Relaxed structures: Fm-3m K2SiF6(110) on I4mm BaSrTi2O6(100) [perovskite (110)]

1 cell of K2SiF6(110) on 1 of BaSrTi2O6(100), with [1-10] along [010]; the film is strained by +0.3% and −0.2% in the plane and +0.2% along its normal. The learned potential PET-MAD placed the film on the substrate, for up to three pairs of terminations. DFT then relaxed up to 6 Å on each side of the interface, with the rest of the substrate held and the rest of the film rigid, and the same atoms of each slab alone.

The interface (7 Ba, 42 F, 14 K, 42 O, 7 Si, 7 Sr and 14 Ti atoms), relaxed in r2SCAN+rVV10:
133
Lattice="5.5771 0 0 0 7.928 0 0 0 53.76" pbc="T T F"
O 1.207 2.054 6.952
O 4.337 5.779 6.951
Ba 5.574 7.88 7.874
O 2.77 7.865 7.997
Ti 2.512 1.963 8.113
O 2.804 3.895 8.111
Sr 5.548 3.917 8.123
Ti 3.041 5.895 8.12
O 4.341 1.905 9.327
O 1.213 5.858 9.306
O 1.497 1.866 9.602
O 4.062 5.955 9.607
Ti 5.515 1.982 10.837
O 5.566 3.871 10.833
Ti 0.052 5.98 10.834
O 0.016 7.843 10.845
Ba 2.774 3.931 10.878
Sr 2.796 7.917 10.869
O 1.398 1.908 12.24
O 4.179 1.908 12.24
O 1.391 5.872 12.247
O 4.186 5.872 12.247
Ti 2.788 1.984 13.638
O 2.788 3.88 13.638
Sr 0 3.954 13.638
Ti 2.788 5.948 13.638
O 2.788 7.844 13.638
Ba 0 7.895 13.638
O 1.398 1.908 15.035
O 4.179 1.908 15.035
O 1.391 5.872 15.028
O 4.186 5.872 15.028
Ti 0 1.984 16.426
O 0 3.88 16.426
Ba 2.788 3.931 16.426
Ti 0 5.948 16.426
O 0 7.844 16.426
Sr 2.788 7.918 16.426
O 1.398 1.908 17.817
O 4.179 1.908 17.817
O 1.391 5.872 17.824
O 4.186 5.872 17.824
Ti 2.788 1.984 19.215
O 2.788 3.88 19.215
Sr 0 3.954 19.215
Ti 2.788 5.948 19.215
O 2.788 7.844 19.215
Ba 0 7.895 19.215
O 4.204 1.927 20.557
O 1.367 5.86 20.556
O 1.434 1.887 20.673
O 4.153 5.889 20.666
Ti 0.058 1.975 22.019
O 0.007 3.869 22.02
Ba 2.798 3.925 21.962
Ti 5.524 5.984 22.022
O 5.567 7.845 22.001
Sr 2.78 7.903 21.978
O 4.071 1.849 23.223
O 1.512 5.95 23.226
O 1.205 1.917 23.565
O 4.382 5.86 23.573
Ti 3.023 1.939 24.687
Sr 0.016 3.911 24.727
O 2.783 3.897 24.675
Ti 2.569 5.889 24.686
O 2.795 7.864 24.792
Ba 0.002 7.872 25.094
O 4.25 2.105 25.93
O 1.353 5.703 25.937
F 1.166 0.04 27.614
F 4.341 7.736 27.597
K 2.831 1.87 28.642
K 2.663 5.891 28.623
F 5.449 1.603 28.83
F 0.041 6.158 28.812
Si 5.533 7.845 28.803
F 4.318 7.79 29.984
F 1.157 7.887 29.998
F 1.546 3.863 30.256
F 3.935 3.896 30.258
K 5.531 1.895 31.532
F 2.759 2.189 31.468
Si 2.739 3.88 31.463
F 2.719 5.57 31.47
K 5.524 5.861 31.527
F 1.539 3.866 32.664
F 3.936 3.891 32.667
F 1.153 7.84 33.12
F 4.324 7.841 33.121
F 5.527 1.597 34.323
K 2.738 1.898 34.323
K 2.739 5.857 34.326
F 5.526 6.157 34.326
Si 5.527 7.841 34.325
F 1.153 7.842 35.529
F 4.324 7.842 35.528
F 1.536 3.877 35.921
F 3.941 3.876 35.92
K 5.527 1.893 37.125
F 2.738 2.193 37.125
Si 2.739 3.877 37.124
F 2.738 5.561 37.123
K 5.527 5.862 37.123
F 1.536 3.878 38.327
F 3.941 3.878 38.328
F 1.153 7.84 38.719
F 4.324 7.841 38.72
F 5.527 1.597 39.922
K 2.738 1.898 39.922
K 2.739 5.857 39.924
F 5.526 6.157 39.924
Si 5.527 7.841 39.923
F 1.153 7.842 41.127
F 4.324 7.842 41.126
F 1.535 3.88 41.603
F 3.936 3.878 41.604
K 5.525 1.865 42.759
F 2.735 2.184 42.795
Si 2.736 3.879 42.796
F 2.736 5.572 42.794
K 5.523 5.89 42.76
F 1.546 3.88 44.008
F 3.924 3.878 44.008
F 1.136 7.843 44.36
F 4.334 7.843 44.36
F 5.523 1.615 45.548
K 2.736 1.791 45.53
K 2.736 5.971 45.538
F 5.523 6.147 45.554
Si 5.524 7.845 45.602
F 1.169 7.849 46.741
F 4.299 7.845 46.74

The strained slab of Fm-3m K2SiF6(110) alone (42 F, 14 K and 7 Si atoms), relaxed in r2SCAN+rVV10:
63
Lattice="5.5771 0 0 0 7.928 0 0 0 33.6" pbc="T T F"
F 1.166 7.831 7.207
F 4.293 7.83 7.207
Si 5.518 7.83 8.342
F 5.518 1.6 8.401
K 2.73 1.772 8.399
K 2.73 5.959 8.397
F 5.518 6.132 8.399
F 1.135 7.829 9.587
F 4.325 7.828 9.588
F 1.539 3.865 9.928
F 3.922 3.864 9.928
F 2.73 2.17 11.141
Si 2.731 3.864 11.138
F 2.731 5.558 11.141
K 5.519 1.853 11.163
K 5.519 5.873 11.162
F 1.531 3.864 12.334
F 3.93 3.864 12.334
F 1.147 7.825 12.797
F 4.319 7.826 12.797
F 5.521 1.582 14
K 2.732 1.883 14
K 2.733 5.842 14.002
F 5.521 6.141 14.002
Si 5.522 7.826 14.001
F 1.147 7.827 15.205
F 4.319 7.827 15.204
F 1.53 3.862 15.597
F 3.936 3.861 15.596
K 5.521 1.878 16.801
F 2.732 2.178 16.801
Si 2.733 3.862 16.8
F 2.733 5.546 16.799
K 5.521 5.847 16.799
F 1.53 3.863 18.003
F 3.936 3.863 18.004
F 1.147 7.825 18.395
F 4.319 7.826 18.396
F 5.521 1.582 19.598
K 2.732 1.883 19.598
K 2.733 5.842 19.6
F 5.521 6.141 19.6
Si 5.522 7.826 19.599
F 1.147 7.827 20.803
F 4.319 7.827 20.802
F 1.53 3.865 21.279
F 3.931 3.863 21.28
K 5.519 1.85 22.435
K 5.518 5.875 22.436
F 2.73 2.17 22.471
Si 2.73 3.864 22.472
F 2.73 5.557 22.47
F 1.541 3.865 23.684
F 3.918 3.863 23.685
F 1.131 7.829 24.036
F 4.328 7.828 24.036
F 5.518 1.6 25.224
K 2.73 1.776 25.206
K 2.73 5.955 25.214
F 5.517 6.132 25.23
Si 5.518 7.83 25.278
F 1.164 7.833 26.417
F 4.293 7.83 26.416
